Relaxed structures from a DFT study of interstitial Si at the Si core of the basal 90° Shockley partial in SiC (P63mc)

They can include metastable forms and reference structures, such as a clean host or a free molecule. Learned potentials proposed many of the starting structures, and made any amorphous part.

The defect in the dipole's cell (C448Si449), relaxed in r2SCAN:
897
Lattice="19.5527 -20.1928 -1.5565 17.7566 20.1928 1.5522 0 0 12.3107" pbc="T T T"
Si 8.979 -2.386 -0.184
C 8.895 -5.501 -0.063
C 17.579 -17.969 -0.005
Si 19.37 -17.343 -0.002
C 19.453 -15.45 -0.006
Si 15.935 -14.798 -0.005
Si 21.242 -14.824 -0.008
C 15.968 -12.908 -0.007
C 21.283 -12.921 -0.011
Si 14.204 -12.277 -0.009
Si 19.513 -12.287 -0.01
Si 24.853 -12.314 -0.019
C 14.206 -10.403 -0.011
C 19.524 -10.394 -0.011
C 24.868 -10.403 -0.014
Si 12.431 -9.79 -0.014
Si 17.746 -9.765 -0.01
Si 23.088 -9.755 -0.012
Si 28.438 -9.78 -0.014
C 12.417 -7.916 -0.019
C 17.728 -7.871 -0.011
C 28.456 -7.859 -0.006
C 23.084 -7.844 -0.011
Si 8.888 -7.349 -0.035
Si 14.177 -7.283 -0.012
Si 30.256 -7.254 -0.002
Si 19.499 -7.236 -0.011
Si 24.868 -7.203 -0.013
C 14.137 -5.406 -0.009
C 30.303 -5.361 0.008
C 19.448 -5.346 -0.01
C 24.847 -5.292 -0.012
Si 10.65 -4.886 -0.019
Si 5.415 -4.809 -0.02
Si 15.882 -4.748 -0.007
Si 21.216 -4.697 -0.014
Si 32.113 -4.725 0.001
Si 26.642 -4.644 0.029
C 10.658 -3.056 -0.009
C 5.498 -2.924 -0.017
C 15.778 -2.857 -0.001
C 21.097 -2.801 -0.018
C 32.218 -2.821 0.007
Si 13.992 -2.255 0.002
Si 3.798 -2.237 0.014
Si 19.27 -2.193 -0.008
Si 30.44 -2.179 -0.009
Si 24.7 -2.083 -0.022
C 13.781 -0.369 0.027
C 19.033 -0.308 0.001
C 30.721 -0.267 0.007
C 36.018 -0.309 0.006
C 26.622 -2.708 0.071
C 4.06 -0.345 0.076
Si 5.935 0.243 0.125
Si 11.988 0.226 0.071
Si 27.218 0.606 0.7
Si 9.405 0.202 1.202
C 8.078 -3.026 1.363
Si 25.044 0.567 1.42
C 8.964 2.092 1.414
C 20.234 -17.98 1.54
C 22.118 -15.466 1.532
C 16.805 -15.434 1.534
Si 23.918 -14.853 1.524
Si 18.584 -14.808 1.532
C 13.323 -12.883 1.532
C 18.623 -12.912 1.53
C 23.953 -12.941 1.522
Si 16.857 -12.281 1.529
Si 22.179 -12.295 1.527
C 11.55 -10.407 1.527
C 16.863 -10.398 1.528
C 22.194 -10.394 1.527
C 27.542 -10.421 1.523
Si 9.775 -9.8 1.522
Si 15.087 -9.777 1.528
Si 20.413 -9.759 1.528
Si 25.764 -9.76 1.525
C 9.769 -7.937 1.511
C 15.069 -7.894 1.526
C 20.4 -7.858 1.529
C 25.77 -7.837 1.528
Si 11.535 -7.323 1.526
Si 16.831 -7.256 1.529
Si 22.178 -7.219 1.527
Si 27.562 -7.204 1.533
C 6.263 -5.451 1.517
C 11.515 -5.463 1.529
C 16.781 -5.371 1.53
C 22.135 -5.321 1.526
C 27.576 -5.286 1.547
Si 8.036 -4.874 1.458
Si 13.248 -4.788 1.529
Si 18.536 -4.724 1.529
Si 23.913 -4.663 1.521
Si 29.406 -4.684 1.534
C 2.899 -2.87 1.545
C 13.171 -2.898 1.541
C 18.418 -2.831 1.531
C 23.807 -2.76 1.512
C 29.486 -2.78 1.542
Si 6.379 -2.356 1.528
Si 11.4 -2.312 1.526
Si 16.613 -2.217 1.54
Si 21.955 -2.165 1.521
Si 33.15 -2.19 1.547
C 21.68 -0.282 1.525
C 33.393 -0.293 1.538
Si 19.878 0.335 1.536
Si 35.181 0.33 1.544
C 14.373 2.175 1.55
C 19.705 2.228 1.54
C 24.878 2.421 1.545
Si 5.181 2.795 1.547
Si 10.748 2.752 1.515
Si 16.141 2.821 1.545
Si 21.443 2.881 1.538
C 5.246 4.695 1.537
C 10.684 4.653 1.531
C 16.059 4.711 1.541
C 21.38 4.765 1.544
Si 7.054 5.303 1.509
Si 12.465 5.309 1.539
Si 17.827 5.359 1.541
C 7.076 7.223 1.527
C 12.443 7.217 1.54
C 17.793 7.253 1.542
C 23.108 7.305 1.548
C 28.422 7.327 1.545
Si 10.655 7.841 1.538
Si 16.01 7.867 1.542
Si 21.333 7.901 1.544
Si 26.646 7.925 1.546
C 10.663 9.755 1.544
C 16.009 9.76 1.544
C 21.327 9.776 1.542
C 26.644 9.784 1.537
Si 14.233 10.391 1.545
Si 19.557 10.402 1.543
Si 24.868 10.393 1.539
C 14.261 12.296 1.55
C 19.576 12.291 1.546
C 24.87 12.258 1.535
Si 16.047 12.923 1.549
Si 21.351 12.904 1.543
C 21.396 14.784 1.545
Si 27.693 -2.1 1.616
C 11.154 -0.424 1.591
C 1.352 -0.317 1.558
C 16.382 -0.332 1.559
Si 3.157 0.303 1.572
Si 14.563 0.282 1.583
Si 29.963 0.375 1.588
C 3.353 2.194 1.555
C 30.078 2.278 1.57
Si 31.854 2.887 1.556
Si 26.628 3.037 1.615
C 31.916 4.774 1.55
C 26.646 4.88 1.584
Si 23.127 5.432 1.552
Si 28.416 5.465 1.553
C 16.109 14.817 1.554
Si 17.903 15.448 1.553
C 18.019 17.344 1.561
Si 16.271 17.988 1.561
C 6.748 -0.521 1.761
C 28.22 -0.263 1.943
C 8.28 -0.527 2.474
Si 8.813 -2.357 2.907
Si 8.888 -7.335 3.046
C 8.884 -5.476 3.021
Si 10.624 -4.831 3.049
Si 24.687 -2.111 3.036
C 24.376 -0.223 2.997
Si 22.529 0.372 3.045
Si 7.939 2.715 2.973
C 7.951 4.636 3.027
C 17.579 -17.966 3.076
Si 19.369 -17.341 3.077
C 19.451 -15.448 3.072
Si 15.949 -14.781 3.073
Si 21.24 -14.822 3.07
C 15.977 -12.897 3.071
C 21.282 -12.92 3.066
Si 14.208 -12.277 3.071
Si 19.512 -12.287 3.069
Si 24.855 -12.315 3.059
C 14.208 -10.405 3.068
C 19.523 -10.394 3.068
C 24.869 -10.402 3.064
Si 12.434 -9.793 3.065
Si 17.745 -9.766 3.068
Si 23.088 -9.755 3.066
Si 28.438 -9.773 3.064
C 12.423 -7.925 3.06
C 17.727 -7.873 3.068
C 23.084 -7.843 3.066
C 28.453 -7.846 3.073
Si 14.179 -7.284 3.064
Si 19.497 -7.239 3.068
Si 24.867 -7.199 3.065
Si 30.248 -7.223 3.078
C 14.14 -5.407 3.064
C 19.446 -5.349 3.068
C 24.843 -5.286 3.064
C 30.281 -5.304 3.089
Si 5.416 -4.814 3.066
Si 15.881 -4.747 3.07
Si 21.213 -4.702 3.066
Si 32.106 -4.71 3.08
Si 26.634 -4.629 3.07
C 5.503 -2.938 3.075
C 10.58 -2.937 3.056
C 15.774 -2.855 3.076
C 21.094 -2.808 3.063
C 32.204 -2.812 3.091
C 26.581 -2.696 3.071
Si 3.793 -2.246 3.084
Si 13.982 -2.249 3.084
Si 19.27 -2.196 3.07
Si 30.433 -2.118 3.088
C 13.692 -0.369 3.138
C 3.976 -0.349 3.115
C 19.04 -0.312 3.07
C 36.022 -0.306 3.091
C 30.846 -0.248 3.079
Si 5.769 0.24 3.149
Si 0.516 0.32 3.103
Si 17.238 0.312 3.084
Si 32.589 0.355 3.085
C 6.067 2.13 3.07
C 11.656 2.115 3.086
C 17.057 2.205 3.08
C 22.33 2.261 3.077
C 32.714 2.252 3.09
Si 2.488 2.831 3.097
Si 13.445 2.779 3.088
Si 18.808 2.848 3.076
Si 34.488 2.869 3.086
Si 24.04 2.956 3.094
Si 29.275 3 3.103
C 13.371 4.676 3.08
C 18.728 4.736 3.078
C 24.01 4.825 3.098
C 29.293 4.852 3.088
Si 9.756 5.272 3.065
Si 15.149 5.332 3.081
Si 20.484 5.386 3.079
Si 31.066 5.436 3.088
Si 25.761 5.476 3.107
C 9.757 7.198 3.075
C 15.12 7.234 3.081
C 20.455 7.273 3.081
C 25.759 7.335 3.091
Si 7.977 7.854 3.07
Si 13.333 7.85 3.081
Si 18.676 7.883 3.08
Si 23.984 7.925 3.085
Si 29.308 7.923 3.084
C 13.338 9.753 3.084
C 18.672 9.769 3.082
C 23.982 9.786 3.079
Si 11.56 10.397 3.087
Si 16.9 10.397 3.083
Si 22.209 10.402 3.081
C 11.586 12.311 3.097
C 16.926 12.294 3.087
C 22.22 12.279 3.081
Si 13.38 12.932 3.091
Si 18.705 12.919 3.086
Si 23.994 12.875 3.074
C 13.436 14.831 3.098
C 18.763 14.808 3.09
Si 20.547 15.43 3.087
Si 15.241 15.456 3.095
C 15.356 17.355 3.102
Si 18.923 17.979 3.1
Si 11.816 0.216 3.186
C 27.519 2.381 3.156
Si 27.904 0.579 3.554
Si 8.341 0.212 4.295
C 8.063 -3.005 4.497
Si 30.006 0.542 4.544
C 8.793 2.079 4.504
C 20.23 -17.979 4.616
Si 22.037 -17.359 4.616
C 22.117 -15.465 4.607
C 16.803 -15.436 4.613
Si 23.917 -14.851 4.599
Si 18.582 -14.81 4.612
C 13.319 -12.89 4.61
C 18.623 -12.913 4.609
C 23.952 -12.941 4.598
Si 16.857 -12.281 4.611
Si 22.179 -12.295 4.604
C 11.551 -10.407 4.604
C 16.862 -10.398 4.609
C 22.194 -10.394 4.605
C 27.541 -10.421 4.598
Si 9.775 -9.801 4.599
Si 15.087 -9.776 4.607
Si 20.413 -9.759 4.607
Si 25.764 -9.758 4.602
C 9.77 -7.94 4.585
C 15.068 -7.892 4.605
C 20.401 -7.857 4.607
C 25.769 -7.833 4.605
Si 11.534 -7.321 4.59
Si 16.831 -7.256 4.607
Si 22.179 -7.219 4.606
Si 27.556 -7.191 4.609
C 6.263 -5.457 4.599
C 11.514 -5.458 4.582
C 16.78 -5.371 4.608
C 22.137 -5.319 4.606
C 27.551 -5.256 4.618
Si 8.027 -4.865 4.557
Si 13.255 -4.799 4.603
Si 18.536 -4.725 4.608
Si 23.917 -4.662 4.606
Si 29.355 -4.617 4.612
C 2.902 -2.864 4.625
C 13.186 -2.92 4.612
C 18.417 -2.833 4.608
C 23.822 -2.752 4.601
C 29.354 -2.632 4.616
Si 11.419 -2.365 4.626
Si 6.383 -2.297 4.611
Si 16.614 -2.217 4.614
Si 21.956 -2.166 4.602
Si 33.152 -2.184 4.619
C 16.391 -0.333 4.617
C 21.689 -0.284 4.581
C 33.393 -0.29 4.63
Si 14.586 0.284 4.636
Si 19.877 0.334 4.601
Si 35.179 0.333 4.631
Si 25.077 0.414 4.583
C 3.367 2.188 4.64
C 14.387 2.177 4.621
C 19.701 2.227 4.613
C 24.932 2.312 4.621
C 30.148 2.4 4.636
Si 10.678 2.68 4.599
Si 5.201 2.781 4.631
Si 16.147 2.824 4.617
Si 21.438 2.879 4.611
Si 31.899 2.939 4.63
C 10.651 4.613 4.61
C 5.253 4.685 4.617
C 16.062 4.713 4.617
C 21.375 4.765 4.616
C 31.94 4.81 4.626
C 26.644 4.859 4.642
Si 7.061 5.289 4.589
Si 12.447 5.289 4.616
Si 17.828 5.361 4.616
Si 23.118 5.44 4.62
Si 28.415 5.457 4.632
C 7.079 7.215 4.605
C 12.434 7.207 4.618
C 17.794 7.255 4.619
C 23.103 7.311 4.621
C 28.42 7.324 4.625
Si 10.651 7.842 4.615
Si 16.01 7.868 4.619
Si 21.329 7.904 4.619
Si 26.646 7.933 4.624
C 10.66 9.756 4.621
C 16.01 9.761 4.622
C 21.325 9.779 4.619
C 26.645 9.788 4.615
Si 14.234 10.394 4.622
Si 19.556 10.402 4.621
Si 24.869 10.398 4.616
C 14.264 12.298 4.627
C 19.575 12.291 4.624
C 24.871 12.265 4.612
Si 16.05 12.924 4.627
Si 21.35 12.904 4.621
C 16.112 14.817 4.631
C 21.396 14.783 4.624
Si 17.905 15.449 4.631
C 18.022 17.346 4.639
Si 16.274 17.989 4.64
Si 27.382 -2.079 4.663
C 6.597 -0.402 4.691
C 1.367 -0.317 4.652
Si 3.185 0.298 4.674
Si 26.641 3.005 4.654
C 11.024 -0.537 4.835
C 26.826 -0.242 4.782
C 9.484 -0.556 5.514
Si 8.979 -2.386 5.971
Si 21.241 -14.824 6.148
C 15.967 -12.909 6.148
C 21.283 -12.922 6.145
Si 14.203 -12.279 6.149
Si 19.512 -12.288 6.147
Si 24.853 -12.313 6.136
C 14.206 -10.405 6.146
C 19.524 -10.395 6.146
C 24.868 -10.402 6.14
Si 12.431 -9.79 6.143
Si 17.746 -9.765 6.147
Si 23.088 -9.755 6.144
Si 28.439 -9.777 6.136
C 12.417 -7.916 6.137
C 17.728 -7.872 6.146
C 28.456 -7.853 6.138
C 23.083 -7.843 6.145
Si 8.888 -7.349 6.121
Si 14.177 -7.283 6.144
Si 19.498 -7.237 6.146
Si 24.866 -7.2 6.146
Si 30.248 -7.227 6.135
C 8.895 -5.501 6.093
C 14.137 -5.406 6.147
C 19.447 -5.347 6.147
C 30.282 -5.307 6.131
Si 10.651 -4.886 6.137
Si 5.415 -4.809 6.136
Si 15.882 -4.748 6.148
Si 21.214 -4.699 6.146
Si 32.101 -4.706 6.145
C 10.658 -3.056 6.146
C 5.498 -2.924 6.139
C 21.095 -2.805 6.143
C 32.19 -2.8 6.144
Si 19.268 -2.194 6.146
Si 30.409 -2.12 6.139
C 19.021 -0.31 6.136
C 24.251 -0.23 6.117
C 30.71 -0.228 6.119
Si 22.47 0.369 6.134
Si 32.529 0.361 6.145
C 11.683 2.117 6.141
C 22.319 2.265 6.146
Si 7.95 2.719 6.092
Si 24.03 2.965 6.139
C 7.955 4.64 6.126
C 24.006 4.832 6.148
Si 9.756 5.275 6.144
Si 7.977 7.854 6.146
C 17.575 -17.97 6.155
Si 19.368 -17.344 6.156
C 19.451 -15.451 6.151
Si 15.934 -14.799 6.15
C 24.841 -5.287 6.151
Si 26.634 -4.639 6.178
C 15.778 -2.857 6.154
C 26.58 -2.706 6.232
Si 13.992 -2.255 6.157
Si 3.798 -2.237 6.17
Si 24.657 -2.109 6.179
C 13.78 -0.369 6.181
C 4.06 -0.345 6.232
C 36.018 -0.307 6.169
Si 11.988 0.226 6.225
Si 0.505 0.322 6.179
Si 17.22 0.311 6.156
C 6.098 2.139 6.186
C 17.05 2.205 6.157
C 32.705 2.251 6.167
C 27.484 2.381 6.198
Si 13.457 2.79 6.152
Si 18.802 2.848 6.152
Si 34.485 2.866 6.168
Si 29.261 2.956 6.176
C 13.376 4.683 6.154
C 18.726 4.736 6.154
C 29.282 4.825 6.173
Si 15.153 5.336 6.155
Si 20.482 5.388 6.154
Si 31.058 5.425 6.165
Si 25.757 5.481 6.164
C 9.757 7.2 6.152
C 15.121 7.236 6.157
C 20.454 7.275 6.157
C 25.758 7.338 6.161
Si 13.333 7.851 6.156
Si 18.676 7.884 6.158
Si 23.983 7.926 6.158
Si 29.308 7.924 6.162
C 13.337 9.754 6.158
C 18.672 9.769 6.16
C 23.981 9.787 6.155
Si 11.56 10.399 6.158
Si 16.9 10.397 6.161
Si 22.209 10.402 6.158
C 11.587 12.316 6.162
C 16.927 12.294 6.164
C 22.22 12.279 6.159
Si 13.381 12.935 6.165
Si 18.706 12.92 6.164
Si 23.995 12.872 6.154
C 13.436 14.835 6.17
C 18.765 14.809 6.168
Si 20.548 15.433 6.166
Si 15.241 15.458 6.17
C 15.356 17.356 6.176
Si 18.926 17.98 6.181
Si 5.936 0.243 6.281
Si 27.202 0.556 6.406
Si 9.406 0.202 7.357
C 8.078 -3.026 7.519
Si 8.036 -4.874 7.614
C 21.612 -0.281 7.648
Si 24.985 0.586 7.634
C 8.964 2.091 7.569
C 20.23 -17.982 7.696
C 22.117 -15.467 7.688
C 16.797 -15.44 7.69
Si 23.918 -14.853 7.679
Si 18.578 -14.812 7.688
C 13.32 -12.892 7.687
C 18.62 -12.915 7.685
C 23.953 -12.942 7.677
Si 16.854 -12.285 7.686
Si 22.179 -12.296 7.682
C 11.55 -10.41 7.684
C 16.862 -10.4 7.685
C 22.194 -10.395 7.683
C 27.543 -10.422 7.675
Si 9.775 -9.803 7.679
Si 15.087 -9.778 7.684
Si 20.414 -9.759 7.684
Si 25.764 -9.762 7.679
C 9.769 -7.939 7.667
C 15.069 -7.894 7.682
C 20.401 -7.857 7.685
C 25.771 -7.842 7.682
Si 11.535 -7.324 7.682
Si 16.831 -7.256 7.685
Si 22.179 -7.217 7.685
Si 27.565 -7.217 7.681
C 6.263 -5.452 7.673
C 11.515 -5.464 7.685
C 16.781 -5.37 7.686
C 22.137 -5.318 7.686
C 27.584 -5.311 7.681
Si 13.248 -4.787 7.685
Si 18.536 -4.722 7.686
Si 23.917 -4.655 7.695
Si 29.408 -4.694 7.688
C 2.898 -2.87 7.7
C 13.172 -2.898 7.696
C 18.418 -2.829 7.687
C 23.811 -2.754 7.712
C 29.49 -2.787 7.693
Si 6.379 -2.357 7.683
Si 11.4 -2.312 7.681
Si 16.613 -2.215 7.695
Si 21.952 -2.157 7.689
Si 33.141 -2.19 7.689
Si 27.691 -2.144 7.727
C 11.155 -0.424 7.747
C 1.352 -0.318 7.715
C 16.381 -0.331 7.71
C 28.215 -0.271 7.682
C 33.358 -0.292 7.691
Si 3.157 0.302 7.729
Si 14.563 0.283 7.737
Si 19.844 0.335 7.672
Si 35.164 0.331 7.702
Si 29.948 0.384 7.689
C 3.353 2.194 7.711
C 14.372 2.175 7.704
C 19.693 2.23 7.686
C 30.076 2.275 7.709
C 24.869 2.442 7.694
Si 5.181 2.795 7.702
Si 10.748 2.752 7.67
Si 16.14 2.821 7.698
Si 21.429 2.889 7.684
Si 31.853 2.886 7.705
Si 26.612 3.074 7.702
C 5.246 4.695 7.693
C 10.684 4.653 7.686
C 16.059 4.712 7.695
C 21.375 4.772 7.69
C 31.913 4.773 7.704
C 26.639 4.901 7.705
Si 7.054 5.303 7.664
Si 12.465 5.309 7.694
Si 17.827 5.359 7.695
Si 23.123 5.435 7.694
Si 28.416 5.466 7.707
C 7.076 7.223 7.682
C 12.443 7.217 7.695
C 17.794 7.253 7.697
C 23.108 7.308 7.695
C 28.423 7.328 7.701
Si 10.654 7.841 7.692
Si 16.01 7.867 7.697
Si 21.332 7.902 7.696
Si 26.645 7.925 7.703
C 10.662 9.754 7.694
C 16.01 9.76 7.699
C 21.326 9.777 7.697
C 26.644 9.784 7.694
Si 14.233 10.392 7.699
Si 19.557 10.402 7.699
Si 24.868 10.393 7.695
C 14.263 12.297 7.701
C 19.576 12.291 7.702
C 24.87 12.258 7.691
Si 16.049 12.924 7.703
Si 21.351 12.904 7.699
C 16.111 14.817 7.707
C 21.397 14.785 7.701
Si 17.904 15.448 7.708
C 18.019 17.345 7.716
Si 16.273 17.989 7.715
C 6.749 -0.522 7.916
C 8.28 -0.527 8.63
Si 27.225 0.634 8.913
Si 8.814 -2.357 9.062
C 24.143 -0.184 9.115
Si 7.94 2.715 9.128
C 17.569 -17.971 9.231
Si 19.363 -17.344 9.232
C 19.448 -15.451 9.227
Si 15.938 -14.793 9.229
Si 21.238 -14.824 9.225
C 15.971 -12.906 9.226
C 21.281 -12.921 9.222
Si 14.204 -12.282 9.226
Si 19.51 -12.288 9.224
Si 24.855 -12.316 9.214
C 14.208 -10.408 9.223
C 19.524 -10.395 9.223
C 24.87 -10.405 9.218
Si 12.434 -9.795 9.221
Si 17.746 -9.766 9.224
Si 23.089 -9.756 9.221
Si 28.438 -9.781 9.218
C 12.423 -7.927 9.215
C 17.728 -7.873 9.223
C 28.455 -7.86 9.224
C 23.085 -7.845 9.222
Si 8.887 -7.336 9.201
Si 14.179 -7.284 9.219
Si 30.256 -7.256 9.217
Si 19.498 -7.236 9.223
Si 24.87 -7.205 9.222
C 8.884 -5.477 9.176
C 14.14 -5.407 9.219
C 30.303 -5.365 9.215
C 19.447 -5.346 9.225
C 24.854 -5.297 9.222
Si 5.416 -4.815 9.222
Si 10.624 -4.831 9.205
Si 15.881 -4.746 9.225
Si 21.214 -4.696 9.223
Si 26.661 -4.673 9.208
Si 32.113 -4.727 9.227
C 5.503 -2.938 9.23
C 10.58 -2.937 9.212
C 15.774 -2.853 9.232
C 21.09 -2.802 9.224
C 26.664 -2.772 9.21
C 32.221 -2.825 9.231
Si 3.793 -2.247 9.239
Si 13.983 -2.249 9.24
Si 19.268 -2.19 9.227
Si 30.447 -2.181 9.245
Si 24.752 -2.026 9.24
C 19.027 -0.307 9.225
C 30.749 -0.272 9.233
C 36.01 -0.308 9.245
Si 17.232 0.313 9.239
Si 32.537 0.344 9.239
Si 22.409 0.388 9.174
C 6.067 2.13 9.225
C 11.657 2.116 9.241
C 17.053 2.206 9.235
C 32.689 2.24 9.246
C 22.292 2.282 9.223
C 27.478 2.424 9.213
Si 13.446 2.778 9.244
Si 18.804 2.85 9.23
Si 34.474 2.862 9.244
Si 24.004 2.988 9.239
Si 29.249 2.964 9.234
C 7.951 4.636 9.182
C 13.372 4.676 9.235
C 18.728 4.737 9.233
C 23.999 4.846 9.241
C 29.284 4.827 9.241
Si 9.756 5.271 9.22
Si 15.151 5.332 9.236
Si 20.485 5.388 9.233
Si 31.056 5.423 9.243
C 9.757 7.198 9.23
C 15.121 7.233 9.236
C 20.456 7.275 9.235
C 25.762 7.324 9.247
Si 13.333 7.85 9.236
Si 7.978 7.853 9.224
Si 18.677 7.883 9.236
Si 23.986 7.918 9.238
Si 29.307 7.919 9.242
C 13.338 9.753 9.237
C 18.672 9.769 9.237
C 23.983 9.782 9.234
Si 11.561 10.396 9.231
Si 16.9 10.397 9.238
Si 22.21 10.4 9.236
C 11.586 12.31 9.229
C 16.925 12.294 9.241
C 22.221 12.278 9.237
Si 13.379 12.933 9.237
Si 18.705 12.919 9.241
Si 23.994 12.874 9.23
C 13.434 14.833 9.238
C 18.763 14.808 9.245
Si 20.547 15.43 9.243
Si 15.239 15.458 9.244
C 15.349 17.358 9.248
C 13.695 -0.368 9.294
C 3.977 -0.349 9.27
Si 5.769 0.24 9.304
Si 11.818 0.217 9.342
Si 0.51 0.319 9.258
Si 2.486 2.83 9.253
Si 25.763 5.461 9.26
Si 18.922 17.979 9.256
C 26.407 -0.186 10.182
Si 8.341 0.212 10.45
C 9.77 -7.942 10.739
Si 11.534 -7.322 10.745
C 11.514 -5.458 10.738
Si 8.027 -4.866 10.712
C 8.063 -3.006 10.652
C 21.646 -0.274 10.746
Si 24.894 0.523 10.671
C 8.794 2.079 10.659
Si 7.061 5.289 10.744
C 20.229 -17.98 10.768
Si 22.036 -17.36 10.77
C 22.116 -15.465 10.762
C 16.798 -15.441 10.768
Si 23.917 -14.851 10.754
Si 18.579 -14.812 10.767
C 13.319 -12.894 10.766
C 18.621 -12.915 10.764
C 23.953 -12.941 10.753
Si 16.855 -12.284 10.764
Si 22.179 -12.295 10.759
C 11.55 -10.411 10.759
C 16.862 -10.4 10.763
C 22.194 -10.395 10.76
C 27.542 -10.424 10.755
Si 9.775 -9.804 10.753
Si 15.087 -9.776 10.761
Si 20.414 -9.757 10.761
Si 25.765 -9.763 10.758
C 15.068 -7.892 10.76
C 20.403 -7.855 10.761
C 25.771 -7.843 10.761
Si 16.831 -7.255 10.762
Si 22.183 -7.214 10.76
Si 27.561 -7.211 10.767
C 6.263 -5.458 10.754
C 16.78 -5.37 10.763
C 22.146 -5.312 10.76
C 27.577 -5.288 10.778
Si 13.255 -4.799 10.759
Si 18.536 -4.722 10.763
Si 23.932 -4.651 10.753
Si 29.434 -4.738 10.767
C 2.9 -2.864 10.78
C 13.186 -2.919 10.768
C 29.528 -2.872 10.769
C 18.416 -2.829 10.765
C 23.841 -2.74 10.751
Si 11.419 -2.365 10.781
Si 27.649 -2.374 10.797
Si 6.383 -2.298 10.766
Si 16.614 -2.216 10.771
Si 21.964 -2.152 10.752
Si 33.15 -2.198 10.776
C 6.597 -0.402 10.846
C 1.366 -0.318 10.804
C 16.396 -0.331 10.778
C 33.363 -0.299 10.781
Si 3.184 0.298 10.827
Si 14.588 0.285 10.795
Si 19.858 0.336 10.765
Si 35.163 0.329 10.783
Si 30 0.494 10.756
C 3.367 2.188 10.794
C 14.388 2.177 10.778
C 19.692 2.23 10.771
C 30.088 2.349 10.786
C 24.86 2.385 10.773
Si 10.679 2.68 10.754
Si 5.201 2.781 10.786
Si 16.149 2.824 10.775
Si 21.427 2.888 10.769
Si 26.621 2.939 10.816
Si 31.861 2.914 10.785
C 10.651 4.613 10.765
C 5.253 4.685 10.772
C 16.064 4.713 10.774
C 21.374 4.771 10.775
C 26.648 4.819 10.797
C 31.922 4.789 10.782
Si 12.448 5.288 10.771
Si 17.83 5.36 10.773
Si 23.119 5.444 10.78
Si 28.411 5.437 10.788
C 7.079 7.215 10.759
C 12.436 7.206 10.773
C 17.796 7.254 10.775
C 23.104 7.312 10.778
C 28.42 7.31 10.78
Si 10.653 7.841 10.769
Si 16.011 7.867 10.775
Si 21.33 7.904 10.776
Si 26.648 7.922 10.781
C 10.663 9.755 10.772
C 16.01 9.761 10.776
C 21.325 9.778 10.775
C 26.645 9.781 10.771
Si 14.233 10.393 10.776
Si 19.556 10.402 10.777
Si 24.87 10.392 10.772
C 14.26 12.298 10.778
C 19.575 12.29 10.779
C 24.871 12.261 10.768
Si 16.047 12.924 10.78
Si 21.35 12.903 10.777
C 16.108 14.818 10.783
C 21.395 14.782 10.779
Si 17.903 15.449 10.785
C 18.017 17.347 10.793
Si 16.268 17.988 10.792
C 11.024 -0.537 10.991
Si 27.922 -0.247 11.13
C 9.484 -0.556 11.669
Si 7.951 2.72 12.247
C 24.243 -0.214 12.25
Si 0.505 0.321 12.33
Si 17.226 0.312 12.323
Si 32.532 0.345 12.324
Si 22.468 0.373 12.283
C 6.098 2.139 12.341
C 11.683 2.117 12.297
C 17.052 2.205 12.317
C 32.688 2.241 12.322
C 22.312 2.269 12.305
Si 13.458 2.79 12.308
Si 18.805 2.848 12.313
Si 34.475 2.861 12.322
Si 24.017 2.987 12.31
C 7.955 4.64 12.282
C 13.377 4.683 12.31
C 18.728 4.736 12.314
C 24.004 4.844 12.319
C 29.282 4.817 12.331
Si 9.757 5.275 12.3
Si 15.154 5.335 12.311
Si 20.485 5.387 12.315
Si 31.053 5.419 12.323
Si 25.769 5.452 12.33
C 9.758 7.2 12.307
C 15.123 7.235 12.313
C 20.456 7.274 12.315
C 25.764 7.319 12.319
Si 13.334 7.849 12.311
Si 7.978 7.852 12.302
Si 18.677 7.883 12.315
Si 23.988 7.916 12.317
Si 29.307 7.919 12.316
C 13.339 9.751 12.314
C 18.672 9.769 12.315
C 23.984 9.781 12.312
Si 11.562 10.392 12.314
Si 16.899 10.397 12.316
Si 22.211 10.399 12.314
C 11.588 12.302 12.319
C 16.924 12.295 12.319
C 22.221 12.276 12.314
Si 13.379 12.928 12.32
Si 18.704 12.92 12.319
Si 23.995 12.871 12.309
C 13.437 14.827 12.325
C 18.762 14.809 12.322
Si 20.547 15.432 12.321
Si 15.241 15.455 12.325
C 15.356 17.354 12.331
Si 18.923 17.979 12.335
C 27.47 2.396 12.417
Si 29.238 2.944 12.351
